Relaxed structures from a DFT study of the gas-phase ligand exchange Rh(Me-amd)(CO)2 + BH3 → RhH(CO)2 + BH2N(C(CH3)(NCH3))(CH3); Me-amd: N,N'-dimethylacetamidinate

They can include metastable forms and fragments. Learned potentials proposed many of the starting structures.

An intermediate (1 B, 6 C, 12 H, 2 N, 2 O and 1 Rh atoms, singlet), relaxed in ωB97X-D3(BJ):
24
pbc="F F F"
Rh 0.349 -0.876 -1.772
C 1.537 -1.545 0.967
H 2.541 -1.48 0.521
H 1.635 -1.313 2.035
H 1.195 -2.588 0.881
N 0.621 -0.657 0.259
C -0.041 0.285 0.906
C 0.119 0.474 2.398
H 1.16 0.728 2.645
H -0.139 -0.451 2.934
H -0.522 1.273 2.779
N -0.865 1.079 0.219
C -1.626 2.147 0.857
H -2.333 1.763 1.61
H -0.973 2.897 1.332
H -2.208 2.654 0.079
C 0.015 -0.965 -3.613
O -0.209 -0.993 -4.73
C 1.529 -2.318 -1.902
O 2.253 -3.202 -1.974
B -1.002 0.849 -1.282
H 0.155 0.994 -1.828
H -1.432 -0.349 -1.477
H -1.757 1.595 -1.842

The reactants' complex (1 B, 6 C, 12 H, 2 N, 2 O and 1 Rh atoms, singlet), relaxed in ωB97X-D3(BJ):
24
pbc="F F F"
Rh -0.205 -0.62 -1.625
C 2.024 -0.58 0.586
H 2.422 -1.548 0.256
H 2.538 0.226 0.039
H 2.223 -0.489 1.667
N 0.582 -0.576 0.319
C -0.066 0.666 0.564
C 0.197 1.442 1.813
H 1.187 1.92 1.751
H 0.207 0.74 2.659
H -0.557 2.218 1.989
N -0.853 0.939 -0.409
C -1.755 2.064 -0.511
H -2.779 1.69 -0.657
H -1.735 2.711 0.377
H -1.484 2.664 -1.394
C -1.069 -0.32 -3.256
O -1.594 -0.096 -4.244
C 0.672 -2.132 -2.3
O 1.223 -3.054 -2.676
B -0.179 -1.775 1.134
H 0.03 -1.588 2.328
H 0.334 -2.806 0.734
H -1.364 -1.697 0.854
